Relaxed structures from a DFT study of N on O's site in amorphous In-Ga-Zn oxide (In:Ga:Zn = 5:1:6)

They can include metastable forms and reference structures, such as a clean host or a free molecule. Learned potentials proposed many of the starting structures, and made any amorphous part.

A periodic cell (Ga6In30NO89Zn36, charge +1), relaxed in r2SCAN:
162
Lattice="12.7649 0 0 0 12.7649 0 0 0 12.7649" pbc="T T T"
Zn 3.014 6.678 0.17
O 2.984 4.379 0.278
Zn 7.397 8.427 0.267
O 7.511 10.451 0.329
Ga 1.878 12.708 0.299
Zn 5.809 4.863 0.539
O 8.603 6.921 0.489
Zn 10.335 7.798 0.465
O 9.395 12.606 0.48
O 5.596 2.906 0.602
O 4.987 6.68 0.59
Zn 3.636 2.651 0.756
Zn 9.049 2.437 0.869
O 9.607 4.362 1
O 0.017 4.84 0.977
O 11.056 2.091 1.236
O 10.195 9.538 1.522
Ga 11.333 3.898 1.589
O 2.126 6.679 1.842
O 5.503 12.747 1.782
Zn 1.885 4.59 1.88
In 0.126 7.067 1.941
O 0.58 9.316 1.885
O 2.07 12.143 2.029
Zn 6.267 1.973 2.115
O 6.71 8.601 2.109
In 6.305 10.713 2.054
O 11.691 12.347 2.082
O 8.116 1.583 2.285
O 6.745 5.462 2.32
In 8.846 5.845 2.34
O 10.855 6.668 2.304
Ga 5.732 7.069 2.271
Zn 8.951 12.576 2.457
O 3.108 2.374 2.663
In 11.754 10.467 2.834
In 3.664 0.368 2.997
Zn 8.858 9.265 3.041
In 2.201 10.266 3.067
In 11.639 1.285 3.276
O 7.991 11.032 3.315
O 11.684 3.448 3.367
Zn 2.851 6.665 3.686
O 4.788 6.916 3.78
O 5.063 10.304 3.778
O 6.286 2.788 3.9
O 8.877 4.22 3.903
O 2.072 4.845 3.852
O 8.714 7.448 3.892
N 3.907 11.201 4.02
Zn 6.853 4.648 4.125
O 0.216 7.247 4.131
O 9.738 0.705 4.169
Zn 8.379 2.231 4.178
In 10.858 7.39 4.315
O 2.657 8.556 4.342
O 10.647 9.536 4.308
O 0.555 10.575 4.34
O 0.367 1.076 4.709
In 2.777 2.99 4.732
Ga 10.514 3.989 4.709
O 3.755 1.097 5.022
Zn 0.585 5.291 5.171
O 11.32 5.519 5.21
In 4.605 8.482 5.21
Zn 0.887 8.74 5.159
Zn 7.283 11.011 5.213
Zn 0.556 12.113 5.532
In 5.731 1.795 5.644
O 7.045 5.686 5.785
O 6.61 9.023 5.873
O 6.172 12.488 5.887
Zn 9.811 12.688 5.918
O 10.634 2.683 5.97
O 1.226 3.475 6.037
In 8.088 7.543 5.963
In 4.107 11.961 6.099
Zn 12.533 2.153 6.189
O 7.657 2.536 6.289
O 4.425 3.376 6.306
Zn 5.196 5.223 6.449
O 4.011 6.729 6.375
O 10.158 7.862 6.384
O 8.875 10.946 6.354
O 11.585 11.933 6.421
In 10.835 9.919 6.453
O 4.163 9.878 6.939
O 2.017 11.892 6.871
O 0.338 9.128 6.979
Zn 11.143 6.248 7.07
Zn 7.816 4.43 7.187
O 0.355 5.77 7.184
O 9.6 5.194 7.553
Zn 10.524 3.379 7.795
In 2.197 9.955 7.827
O 9.498 0.203 7.994
O 4.154 0.456 7.998
In 6.041 9.331 7.972
In 8.088 1.668 8.148
In 1.129 3.979 8.116
Zn 0.468 7.451 8.053
O 12.258 2.629 8.185
O 6.078 4.524 8.188
In 3.776 6.637 8.443
O 8.127 8.979 8.389
Zn 11.421 12.389 8.352
Ga 2.31 0.145 8.499
In 4.316 2.819 8.47
O 10.744 10.435 8.595
In 8.626 11.04 8.584
O 3.009 4.674 8.655
O 5.685 7.456 8.676
O 2.235 8.02 8.712
O 2.145 1.958 8.891
O 6.294 1.792 9.093
O 9.094 3.169 9.075
O 11.541 7.041 9.114
O 6.369 11.057 9.124
O 0.353 12.69 9.199
Zn 5.557 0 9.285
Zn 9.997 5.692 9.417
O 2.617 11.204 9.51
In 6.386 5.73 9.851
In 11.174 8.915 9.91
In 0.275 1.862 10.218
O 8.364 6.332 10.175
Zn 8.188 8.236 10.161
O 0.797 3.925 10.436
O 4.379 6.12 10.541
O 0.375 9.327 10.472
Zn 0.657 11.335 10.484
O 4.394 3.077 10.552
Zn 1.807 7.981 10.614
O 8.539 11.444 10.692
Zn 9.951 2.897 10.786
O 11.109 1.408 10.893
In 2.899 4.5 10.895
O 10.601 4.824 11.1
Zn 6.634 10.638 11.21
In 6.312 2.641 11.268
O 6.597 8.598 11.258
Zn 3.33 10.449 11.286
O 6.201 0.479 11.429
O 1.683 6.264 11.432
O 9.733 8.777 11.372
Zn 4.923 7.76 11.51
Zn 8.239 0.32 11.67
O 6.89 4.686 11.658
In 12.548 5.427 11.662
O 8.377 2.24 11.81
O 3.197 8.571 11.814
Zn 8.771 5.38 11.992
O 11.626 11.093 11.989
O 0.659 0.985 12.232
O 4.908 10.951 12.218
O 1.683 11.08 12.178
In 9.561 10.631 12.48
In 0.198 9.593 12.628
O 3.45 0.862 12.746
O 12.203 7.541 12.671
Ga 5.019 12.703 12.711
In 11.451 0.399 12.758

A periodic cell (Ga6In30NO89Zn36, charge +1), relaxed in HSE06:
162
Lattice="12.7649 0 0 0 12.7649 0 0 0 12.7649" pbc="T T T"
In 11.458 0.41 -0.001
Zn 3.006 6.671 0.154
O 2.953 4.355 0.269
Zn 7.401 8.441 0.293
Ga 1.886 12.697 0.3
O 7.522 10.468 0.359
Zn 5.822 4.868 0.535
O 8.618 6.932 0.485
Zn 10.348 7.813 0.456
O 9.408 12.611 0.471
O 5.596 2.914 0.607
O 4.972 6.665 0.598
Zn 3.639 2.649 0.771
Zn 9.053 2.437 0.858
O 9.615 4.363 1
O 0.004 4.824 0.976
O 11.057 2.084 1.249
O 10.218 9.556 1.512
Ga 11.328 3.887 1.597
O 2.106 6.672 1.825
O 5.489 12.732 1.787
Zn 1.867 4.598 1.875
In 0.125 7.096 1.935
O 0.593 9.339 1.879
O 2.086 12.14 2.029
Zn 6.264 1.962 2.115
O 6.658 8.612 2.099
In 6.31 10.716 2.074
O 11.66 12.351 2.103
O 8.115 1.583 2.269
O 6.759 5.482 2.319
In 8.858 5.852 2.318
O 10.865 6.672 2.299
Ga 5.716 7.068 2.27
Zn 8.961 12.584 2.45
O 3.135 2.364 2.684
In 11.776 10.475 2.832
In 3.662 0.362 3.01
Zn 8.902 9.301 3.034
In 2.211 10.28 3.078
In 11.624 1.282 3.292
O 7.99 11.037 3.319
O 11.683 3.44 3.368
Zn 2.849 6.677 3.655
O 4.781 6.926 3.784
O 8.724 7.465 3.843
O 5.059 10.332 3.795
O 6.301 2.775 3.908
O 8.895 4.228 3.887
O 2.085 4.845 3.854
N 3.913 11.204 4.023
Zn 6.874 4.637 4.106
O 0.211 7.264 4.112
O 9.726 0.716 4.177
Zn 8.381 2.236 4.16
In 10.864 7.393 4.295
O 2.665 8.564 4.334
O 10.667 9.535 4.295
O 0.565 10.582 4.325
O 0.333 1.054 4.718
In 2.807 3.001 4.735
Ga 10.523 4.002 4.703
O 3.765 1.108 5.022
Zn 0.884 8.753 5.143
Zn 0.595 5.285 5.176
O 11.324 5.535 5.195
In 4.591 8.476 5.223
Zn 7.256 11.022 5.213
Zn 0.535 12.095 5.547
In 5.739 1.796 5.65
O 7.064 5.673 5.77
In 8.065 7.526 5.869
O 6.597 8.99 5.883
O 6.149 12.498 5.888
Zn 9.795 12.684 5.925
O 10.651 2.702 5.96
O 1.262 3.469 6.037
In 4.095 11.968 6.092
Zn 12.548 2.174 6.179
O 7.653 2.529 6.304
O 4.442 3.362 6.333
O 10.109 7.863 6.337
O 4.064 6.743 6.425
In 10.763 9.913 6.441
O 8.844 10.945 6.353
O 11.555 11.895 6.413
Zn 5.219 5.215 6.483
O 4.17 9.882 6.935
O 2.019 11.88 6.869
O 0.38 9.127 6.973
Zn 11.129 6.266 7.053
Zn 7.845 4.433 7.195
O 0.355 5.758 7.18
O 9.634 5.176 7.572
Zn 10.54 3.368 7.793
In 2.216 9.941 7.823
O 9.466 0.189 8.002
O 4.138 0.45 7.993
Zn 0.482 7.45 8.027
In 6.048 9.317 7.975
In 1.137 3.981 8.112
In 8.076 1.666 8.152
O 12.284 2.64 8.183
O 6.118 4.557 8.197
Zn 11.41 12.348 8.341
O 8.114 9.001 8.423
Ga 2.298 0.125 8.495
In 4.287 2.783 8.477
In 3.774 6.631 8.476
O 10.719 10.417 8.577
In 8.606 11.04 8.598
O 3.009 4.663 8.656
O 2.239 8.01 8.722
O 5.633 7.51 8.791
O 2.145 1.934 8.898
O 11.517 7.085 9.048
O 6.285 1.781 9.088
O 9.105 3.142 9.06
O 6.366 11.055 9.106
O 0.335 12.682 9.197
Zn 5.551 12.755 9.263
Zn 10.006 5.728 9.422
O 2.599 11.19 9.5
In 6.386 5.731 9.861
In 11.174 8.923 9.897
In 0.28 1.851 10.21
O 8.357 6.338 10.176
Zn 8.18 8.243 10.185
O 0.813 3.9 10.443
O 4.397 3.071 10.54
O 0.355 9.326 10.489
Zn 0.664 11.334 10.49
O 4.378 6.081 10.56
Zn 1.784 7.972 10.619
O 8.524 11.441 10.702
Zn 9.947 2.901 10.775
O 11.134 1.442 10.92
In 2.9 4.479 10.896
O 10.621 4.844 11.093
Zn 6.636 10.634 11.221
In 6.305 2.641 11.273
O 6.603 8.604 11.296
Zn 3.321 10.43 11.293
O 1.667 6.243 11.418
O 9.755 8.796 11.367
O 6.204 0.499 11.455
Zn 4.928 7.75 11.489
O 6.892 4.68 11.649
Zn 8.225 0.322 11.69
In 12.568 5.375 11.68
O 8.373 2.249 11.8
O 3.199 8.549 11.796
Zn 8.773 5.392 11.983
O 11.623 11.109 12.005
O 0.662 0.957 12.227
O 4.905 10.968 12.186
O 1.683 11.069 12.186
In 9.563 10.643 12.476
In 0.177 9.609 12.632
O 12.222 7.558 12.687
Ga 5.016 12.702 12.715
O 3.451 0.857 12.756

A periodic cell (Ga6In30NO89Zn36, net moment 1 μB), relaxed in r2SCAN:
162
Lattice="12.7649 0 0 0 12.7649 0 0 0 12.7649" pbc="T T T"
Zn 3.194 6.689 0.133
O 2.968 4.385 0.27
Zn 7.167 8.385 0.346
Ga 1.868 12.744 0.372
O 8.519 6.943 0.53
Zn 10.261 7.824 0.486
O 7.284 10.434 0.45
O 9.303 12.594 0.521
O 5.614 2.954 0.609
Zn 5.872 4.886 0.598
O 5.102 6.665 0.679
Zn 3.662 2.685 0.797
Zn 9.025 2.437 0.859
O 12.748 4.866 0.915
O 9.592 4.377 0.993
O 11.03 2.069 1.161
Ga 11.325 3.877 1.52
O 10.081 9.537 1.614
O 5.488 0.066 1.698
O 2.123 6.71 1.743
O 4.016 9.823 1.66
Zn 1.855 4.652 1.83
In 0.109 7.084 1.85
O 0.532 9.294 1.837
O 11.79 12.324 1.989
Zn 6.251 2.001 2.133
O 2.116 12.203 2.114
In 5.925 10.648 2.222
O 8.112 1.626 2.313
O 10.844 6.706 2.284
O 6.71 8.581 2.3
O 6.776 5.455 2.44
In 8.854 5.853 2.371
Ga 5.724 7.035 2.382
Zn 8.721 12.541 2.465
O 3.191 2.369 2.698
In 2.362 10.182 2.848
In 11.774 10.48 2.83
Zn 8.601 9.207 2.945
In 3.746 0.346 3.024
In 11.581 1.246 3.193
O 11.675 3.415 3.293
O 7.8 11.011 3.328
Zn 2.796 6.743 3.587
O 2.082 4.872 3.802
O 6.299 2.804 3.93
O 8.902 4.218 3.909
O 4.732 6.87 3.863
O 8.753 7.48 3.961
N 4.53 11.192 3.992
O 0.283 7.253 4.072
O 9.714 0.627 4.154
Zn 8.398 2.221 4.219
Zn 6.919 4.645 4.232
O 0.746 10.614 4.192
In 10.892 7.44 4.29
O 2.715 8.639 4.345
O 10.859 9.551 4.399
O 0.297 1.075 4.641
In 2.814 3.017 4.704
Ga 10.556 3.988 4.656
O 3.795 1.074 5.03
Zn 0.616 5.311 5.13
O 11.362 5.528 5.128
Zn 0.883 8.822 5.051
Zn 7.346 11.049 5.247
In 4.567 8.406 5.306
Zn 0.586 12.112 5.415
In 5.743 1.816 5.671
O 6.556 9.046 5.841
O 10.631 2.694 5.928
O 7.117 5.726 5.877
O 6.256 12.528 5.929
Zn 9.883 12.626 5.91
O 1.228 3.48 5.989
In 8.133 7.631 6.048
Zn 12.524 2.137 6.135
In 4.19 11.938 6.083
O 7.67 2.562 6.302
O 4.431 3.397 6.311
O 10.225 7.842 6.412
O 8.935 10.871 6.351
O 11.661 11.92 6.447
Zn 5.254 5.213 6.481
O 4.073 6.715 6.489
In 10.934 9.89 6.51
O 2.065 11.911 6.71
O 0.336 9.119 6.915
O 4.131 9.873 6.909
Zn 11.171 6.189 6.99
O 0.339 5.775 7.196
Zn 7.872 4.433 7.303
O 9.684 5.186 7.616
Zn 10.509 3.331 7.783
In 2.164 9.966 7.764
O 4.195 0.494 7.934
O 9.509 0.159 7.976
In 5.984 9.386 7.954
In 8.048 1.577 8.116
O 12.244 2.572 8.138
In 1.099 3.936 8.09
Zn 0.388 7.475 8.087
O 6.093 4.597 8.226
O 8.054 8.88 8.299
Ga 2.32 0.16 8.352
Zn 11.453 12.348 8.399
In 4.281 2.781 8.467
In 3.67 6.595 8.499
O 10.716 10.415 8.631
In 8.614 10.999 8.567
O 2.966 4.635 8.653
O 2.171 8.033 8.705
O 2.138 1.959 8.789
O 9.031 3.123 9.006
O 5.409 7.704 8.975
O 6.447 11.142 8.955
O 6.269 1.811 9.069
O 0.381 12.646 9.239
O 11.592 7.133 9.293
O 2.682 11.292 9.277
Zn 5.499 -0.001 9.351
Zn 10.038 5.839 9.426
In 6.352 5.72 9.927
O 8.329 6.349 10.146
Zn 8.17 8.26 10.149
In 11.199 9.038 10.084
In 0.251 1.799 10.201
O 0.753 3.861 10.418
O 4.371 3.062 10.545
O 0.436 9.432 10.508
Zn 1.157 11.328 10.464
O 4.351 6.039 10.581
Zn 1.754 8.009 10.63
Zn 9.92 2.91 10.725
O 8.456 11.403 10.726
O 11.061 1.392 10.851
In 2.84 4.454 10.903
Zn 4.875 7.96 10.965
O 10.56 4.833 11.07
Zn 6.601 10.661 11.241
In 6.312 2.679 11.258
O 1.638 6.245 11.347
O 6.611 8.64 11.271
O 6.219 0.564 11.408
O 9.643 8.776 11.399
In 12.506 5.471 11.578
Zn 8.22 0.33 11.662
O 6.923 4.689 11.685
O 8.388 2.252 11.793
O 3.23 8.394 11.802
O 4.801 11.177 11.759
Zn 8.78 5.418 12.005
O 11.402 11.005 12.014
O 0.609 0.881 12.205
O 1.744 11.045 12.327
O 12.12 7.59 12.611
In 0.101 9.684 12.625
Zn 3.497 10.095 12.594
In 9.356 10.585 12.596
Ga 4.986 12.762 12.637
In 11.376 0.329 12.697
O 3.407 0.925 12.743

A periodic cell (Ga6In30NO89Zn36, net moment 1 μB), relaxed in HSE06:
162
Lattice="12.7649 0 0 0 12.7649 0 0 0 12.7649" pbc="T T T"
Zn 3.185 6.68 0.134
O 2.949 4.374 0.261
Zn 7.176 8.391 0.356
Ga 1.873 12.727 0.361
O 8.539 6.952 0.527
Zn 10.28 7.835 0.482
O 7.317 10.433 0.471
O 9.31 12.6 0.518
O 5.607 2.956 0.609
Zn 5.879 4.887 0.595
O 5.082 6.649 0.7
Zn 3.656 2.68 0.801
Zn 9.032 2.433 0.856
O 12.747 4.837 0.934
O 9.604 4.377 0.994
O 11.03 2.066 1.192
Ga 11.321 3.869 1.547
O 10.094 9.548 1.606
O 5.468 0.067 1.703
O 2.11 6.698 1.745
O 4.009 9.852 1.662
Zn 1.855 4.647 1.843
O 0.528 9.304 1.824
In 0.113 7.099 1.852
O 11.753 12.332 2.028
Zn 6.244 1.99 2.129
O 2.127 12.199 2.104
In 5.911 10.655 2.221
O 8.105 1.629 2.304
O 10.86 6.694 2.284
O 6.685 8.589 2.295
O 6.793 5.472 2.429
In 8.867 5.855 2.35
Ga 5.719 7.034 2.386
Zn 8.722 12.549 2.459
O 3.193 2.369 2.71
In 2.353 10.178 2.827
In 11.786 10.483 2.826
Zn 8.583 9.226 2.89
In 3.73 0.349 3.032
In 11.564 1.248 3.223
O 11.671 3.413 3.312
O 7.782 11.018 3.322
Zn 2.796 6.751 3.583
O 2.096 4.871 3.82
O 6.3 2.794 3.933
O 8.918 4.227 3.9
O 4.732 6.881 3.868
O 8.764 7.489 3.898
N 4.553 11.233 4.004
O 0.286 7.258 4.057
O 9.699 0.641 4.164
Zn 8.399 2.229 4.205
Zn 6.93 4.631 4.2
O 0.763 10.627 4.165
In 10.898 7.44 4.271
O 2.73 8.658 4.343
O 10.918 9.535 4.4
O 0.272 1.061 4.653
In 2.831 3.021 4.712
Ga 10.561 4.01 4.668
O 3.802 1.088 5.029
Zn 0.876 8.839 5.026
Zn 0.622 5.311 5.147
O 11.359 5.552 5.138
Zn 7.339 11.087 5.24
In 4.552 8.377 5.339
Zn 0.58 12.098 5.42
In 5.749 1.823 5.672
O 7.113 5.714 5.84
O 10.647 2.712 5.927
In 8.105 7.597 5.93
O 6.546 8.998 5.862
O 6.248 12.552 5.942
Zn 9.874 12.628 5.92
O 1.258 3.469 5.997
Zn 12.537 2.157 6.132
In 4.194 11.95 6.088
O 7.668 2.565 6.306
O 4.445 3.378 6.344
O 8.92 10.879 6.343
O 10.157 7.85 6.364
O 11.644 11.895 6.437
Zn 5.266 5.2 6.514
O 4.076 6.696 6.513
In 10.886 9.884 6.497
O 2.075 11.905 6.706
O 0.361 9.126 6.899
O 4.147 9.873 6.907
Zn 11.149 6.233 7.004
O 0.343 5.757 7.19
Zn 7.892 4.444 7.284
O 9.698 5.17 7.622
In 2.184 9.955 7.747
Zn 10.527 3.329 7.783
O 4.179 0.479 7.945
O 9.478 0.159 7.985
Zn 0.426 7.471 8.038
In 6.009 9.379 7.963
In 8.041 1.596 8.117
O 12.266 2.588 8.149
In 1.11 3.934 8.09
O 6.147 4.635 8.23
Ga 2.307 0.14 8.353
O 8.059 8.94 8.373
Zn 11.45 12.323 8.382
In 4.248 2.738 8.475
In 3.675 6.588 8.515
O 10.706 10.414 8.61
In 8.602 11.014 8.58
O 2.966 4.629 8.659
O 2.183 8.028 8.709
O 2.139 1.939 8.79
O 6.441 11.15 8.937
O 9.056 3.101 9.008
O 5.4 7.715 8.98
O 6.265 1.811 9.062
O 11.532 7.169 9.134
O 0.366 12.651 9.241
O 2.641 11.269 9.269
Zn 5.507 12.764 9.342
Zn 10.027 5.832 9.432
In 6.363 5.727 9.932
In 11.185 9.009 10.019
In 0.253 1.79 10.208
O 8.329 6.361 10.168
Zn 8.169 8.273 10.189
O 0.778 3.828 10.441
O 4.377 3.066 10.532
O 0.394 9.409 10.513
Zn 1.121 11.307 10.458
O 4.361 6.032 10.572
Zn 1.738 8 10.63
Zn 9.918 2.904 10.731
O 8.446 11.405 10.737
O 11.085 1.418 10.895
In 2.852 4.449 10.9
Zn 4.865 7.961 10.958
O 10.59 4.848 11.071
In 6.303 2.68 11.262
O 1.622 6.223 11.325
O 6.597 8.639 11.297
Zn 6.608 10.657 11.27
O 6.21 0.576 11.42
O 9.687 8.797 11.395
In 12.539 5.39 11.624
Zn 8.206 0.333 11.682
O 6.92 4.684 11.677
O 8.377 2.26 11.794
O 3.218 8.381 11.8
O 4.811 11.175 11.783
Zn 8.782 5.423 12.004
O 11.418 11.041 12.056
O 0.612 0.871 12.214
O 1.729 11.028 12.321
Ga 4.979 0.002 12.642
O 12.141 7.583 12.627
In 0.074 9.678 12.617
Zn 3.489 10.086 12.586
In 9.379 10.602 12.585
In 11.388 0.343 12.726
O 3.401 0.92 12.739

A periodic cell (Ga6In30NO89Zn36, charge -1), relaxed in r2SCAN:
162
Lattice="12.7649 0 0 0 12.7649 0 0 0 12.7649" pbc="T T T"
Zn 3.188 6.729 0.138
O 2.96 4.359 0.263
Zn 7.163 8.415 0.367
Ga 1.878 12.748 0.366
O 8.512 6.952 0.532
Zn 10.262 7.829 0.496
O 7.281 10.446 0.467
O 9.303 12.6 0.519
O 5.615 2.951 0.607
Zn 5.86 4.879 0.603
O 5.09 6.654 0.682
Zn 3.659 2.662 0.79
Zn 9.016 2.431 0.856
O 12.741 4.852 0.914
O 9.582 4.375 0.992
O 11.02 2.067 1.161
Ga 11.315 3.876 1.523
O 10.075 9.536 1.627
O 4.037 9.719 1.597
O 5.474 0.063 1.691
O 2.119 6.677 1.741
Zn 1.851 4.636 1.819
O 0.533 9.267 1.837
In 0.112 7.098 1.852
O 11.769 12.319 1.995
Zn 6.226 1.986 2.138
O 2.12 12.213 2.093
O 8.095 1.622 2.307
O 10.84 6.693 2.279
O 6.705 8.585 2.317
In 5.84 10.643 2.307
O 6.772 5.457 2.441
In 8.846 5.858 2.367
Ga 5.717 7.041 2.379
Zn 8.691 12.533 2.455
O 3.202 2.374 2.696
In 11.837 10.47 2.832
Zn 8.582 9.226 2.936
In 2.57 10.245 3.006
In 3.74 0.347 3.059
In 11.564 1.239 3.195
O 11.663 3.409 3.295
O 7.769 11.021 3.343
Zn 2.805 6.717 3.585
O 2.074 4.86 3.799
O 6.297 2.811 3.931
O 8.896 4.217 3.902
O 4.745 6.86 3.87
O 8.748 7.494 3.959
N 4.351 11.17 3.981
O 0.255 7.224 4.073
O 9.694 0.63 4.156
Zn 8.379 2.222 4.21
Zn 6.918 4.656 4.239
O 0.782 10.607 4.194
In 10.877 7.438 4.283
O 2.683 8.538 4.392
O 10.902 9.547 4.403
O 0.284 1.069 4.638
In 2.823 3.034 4.709
Ga 10.543 3.979 4.66
Zn 0.857 8.808 5.029
O 3.797 1.13 5.057
Zn 0.6 5.316 5.123
O 11.34 5.521 5.134
In 4.559 8.418 5.301
Zn 7.35 11.106 5.263
Zn 0.596 12.105 5.407
In 5.744 1.84 5.687
O 6.552 9.062 5.841
O 10.632 2.687 5.931
O 7.142 5.734 5.886
Zn 9.887 12.621 5.906
O 1.222 3.487 5.99
In 8.127 7.655 6.046
In 4.233 11.932 6.008
O 6.325 12.587 6.03
Zn 12.528 2.135 6.133
O 7.676 2.6 6.297
O 4.443 3.428 6.332
O 8.946 10.857 6.349
O 10.219 7.842 6.412
O 11.665 11.922 6.444
Zn 5.285 5.228 6.504
O 4.109 6.725 6.507
In 10.946 9.887 6.511
O 2.078 11.917 6.693
O 0.328 9.121 6.909
O 4.141 9.873 6.916
Zn 11.164 6.191 6.989
O 0.332 5.779 7.198
Zn 7.891 4.437 7.327
O 9.707 5.171 7.646
In 2.171 9.972 7.732
Zn 10.507 3.31 7.791
O 4.202 0.497 7.922
O 9.507 0.155 7.968
In 5.979 9.389 7.954
In 8.022 1.554 8.08
O 12.247 2.565 8.138
In 1.094 3.94 8.092
Zn 0.379 7.485 8.082
O 6.118 4.61 8.244
Ga 2.339 0.157 8.325
O 8.052 8.877 8.3
Zn 11.452 12.35 8.396
In 4.274 2.774 8.468
In 3.672 6.6 8.505
O 10.719 10.415 8.634
In 8.616 10.995 8.567
O 2.96 4.64 8.658
O 2.168 8.037 8.688
O 2.139 1.955 8.78
O 9.017 3.088 8.993
O 5.413 7.712 8.989
O 6.456 11.135 8.964
O 6.264 1.807 9.07
O 0.379 12.644 9.236
O 11.59 7.153 9.3
O 2.682 11.289 9.256
Zn 5.494 12.752 9.335
Zn 10.05 5.857 9.441
In 6.352 5.732 9.944
In 11.2 9.056 10.108
In 0.257 1.792 10.203
O 8.334 6.353 10.156
Zn 8.166 8.265 10.155
O 0.749 3.859 10.415
Zn 1.167 11.323 10.446
O 4.375 3.074 10.54
O 0.437 9.433 10.514
O 4.348 6.045 10.584
Zn 1.743 8.003 10.611
Zn 9.915 2.903 10.71
O 8.466 11.4 10.727
O 11.062 1.389 10.85
In 2.84 4.46 10.907
Zn 4.872 7.977 10.966
O 10.559 4.826 11.072
In 6.312 2.676 11.256
O 1.634 6.244 11.346
O 6.612 8.638 11.285
Zn 6.605 10.664 11.261
O 6.23 0.564 11.415
O 9.635 8.778 11.405
In 12.502 5.473 11.589
Zn 8.222 0.329 11.658
O 6.923 4.688 11.693
O 4.789 11.185 11.715
O 8.39 2.254 11.789
O 3.217 8.4 11.773
Zn 8.778 5.42 12.013
O 11.403 10.992 12.023
O 0.606 0.892 12.211
O 1.748 11.058 12.301
O 12.112 7.576 12.6
In 0.127 9.688 12.639
Zn 3.493 10.102 12.588
In 9.352 10.585 12.612
Ga 4.986 12.75 12.632
In 11.379 0.323 12.699
O 3.41 0.926 12.692

A periodic cell (Ga6In30NO89Zn36, charge -1), relaxed in HSE06:
162
Lattice="12.7649 0 0 0 12.7649 0 0 0 12.7649" pbc="T T T"
Zn 3.179 6.717 0.14
O 2.944 4.353 0.253
Zn 7.169 8.421 0.378
Ga 1.881 12.731 0.356
O 8.529 6.96 0.531
Zn 10.279 7.838 0.488
O 7.323 10.442 0.487
O 9.309 12.607 0.514
O 5.609 2.955 0.607
Zn 5.87 4.883 0.598
O 5.072 6.641 0.703
Zn 3.656 2.661 0.788
Zn 9.025 2.427 0.852
O 12.744 4.819 0.931
O 9.594 4.374 0.993
O 11.021 2.063 1.192
Ga 11.313 3.866 1.546
O 10.082 9.543 1.616
O 4.031 9.745 1.612
O 5.461 0.07 1.691
O 2.103 6.664 1.741
Zn 1.854 4.628 1.834
In 0.113 7.11 1.848
O 0.493 9.26 1.813
O 11.731 12.325 2.034
Zn 6.228 1.978 2.131
O 2.133 12.219 2.084
O 8.094 1.627 2.3
In 8.861 5.86 2.348
O 10.855 6.68 2.278
O 6.676 8.596 2.316
In 5.822 10.66 2.319
O 6.79 5.475 2.429
Ga 5.711 7.041 2.384
Zn 8.694 12.54 2.446
O 3.201 2.388 2.704
In 11.852 10.473 2.823
Zn 8.558 9.243 2.875
In 2.607 10.276 3.039
In 3.729 0.368 3.059
In 11.546 1.24 3.223
O 11.659 3.407 3.313
O 7.752 11.03 3.336
Zn 2.798 6.731 3.579
O 2.088 4.862 3.819
O 6.298 2.796 3.936
O 8.91 4.223 3.892
O 4.741 6.863 3.874
O 8.762 7.502 3.895
N 4.353 11.22 3.976
O 0.263 7.224 4.059
O 9.681 0.641 4.168
Zn 8.382 2.227 4.202
Zn 6.926 4.638 4.202
O 0.805 10.618 4.163
In 10.887 7.439 4.262
O 2.701 8.554 4.407
O 10.972 9.53 4.406
O 0.256 1.054 4.651
In 2.838 3.044 4.718
Ga 10.549 4.002 4.669
Zn 0.848 8.824 5
O 3.8 1.152 5.054
Zn 0.606 5.322 5.14
O 11.334 5.546 5.143
In 4.548 8.366 5.348
Zn 7.355 11.15 5.253
Zn 0.589 12.09 5.41
In 5.747 1.843 5.692
O 7.135 5.717 5.844
O 10.646 2.707 5.929
In 8.103 7.612 5.926
O 6.542 8.996 5.865
Zn 9.885 12.626 5.92
O 1.25 3.479 6
In 4.225 11.94 5.999
O 6.298 12.597 6.019
Zn 12.54 2.157 6.13
O 7.675 2.591 6.306
O 8.934 10.869 6.34
O 4.459 3.404 6.372
O 10.153 7.852 6.363
O 11.652 11.898 6.437
Zn 5.298 5.207 6.54
O 4.102 6.689 6.535
In 10.905 9.882 6.498
O 2.086 11.909 6.688
O 0.352 9.129 6.892
O 4.159 9.87 6.91
Zn 11.143 6.237 7.003
O 0.334 5.763 7.19
Zn 7.911 4.446 7.301
O 9.715 5.163 7.646
In 2.192 9.959 7.713
Zn 10.527 3.316 7.788
O 4.185 0.485 7.929
O 9.48 0.155 7.981
Zn 0.419 7.481 8.032
In 6.008 9.384 7.962
In 8.027 1.58 8.095
O 12.268 2.582 8.147
In 1.102 3.941 8.094
O 6.18 4.652 8.248
Ga 2.327 0.135 8.327
O 8.059 8.936 8.376
Zn 11.452 12.323 8.383
In 4.235 2.726 8.477
In 3.675 6.592 8.527
O 10.71 10.413 8.613
In 8.607 11.009 8.581
O 2.957 4.633 8.667
O 2.181 8.033 8.693
O 2.137 1.933 8.785
O 6.453 11.149 8.935
O 9.051 3.077 9
O 5.402 7.725 8.992
O 6.263 1.809 9.062
O 11.532 7.18 9.141
O 2.642 11.265 9.247
O 0.365 12.649 9.241
Zn 5.505 12.755 9.317
Zn 10.036 5.845 9.446
In 6.365 5.742 9.949
In 11.185 9.018 10.038
In 0.258 1.785 10.211
O 8.335 6.368 10.179
Zn 8.164 8.282 10.197
O 0.769 3.831 10.436
Zn 1.132 11.303 10.442
O 4.38 3.076 10.526
O 0.393 9.408 10.519
O 4.361 6.038 10.576
Zn 1.731 7.998 10.614
Zn 9.917 2.901 10.724
O 8.452 11.401 10.738
O 11.085 1.414 10.893
In 2.848 4.453 10.904
Zn 4.862 7.98 10.959
O 10.585 4.841 11.073
In 6.302 2.677 11.258
O 1.622 6.224 11.32
O 6.597 8.638 11.309
Zn 6.61 10.66 11.299
O 6.218 0.574 11.422
O 9.681 8.798 11.4
In 12.531 5.407 11.634
Zn 8.206 0.33 11.676
O 6.92 4.683 11.683
O 8.378 2.26 11.789
O 3.206 8.388 11.778
O 4.797 11.176 11.754
Zn 8.78 5.426 12.011
O 11.416 11.031 12.061
O 0.61 0.882 12.218
O 1.728 11.041 12.297
O 12.126 7.547 12.599
In 0.094 9.679 12.626
Zn 3.476 10.092 12.595
In 9.376 10.601 12.6
Ga 4.978 12.755 12.635
In 11.391 0.337 12.726
O 3.404 0.923 12.69
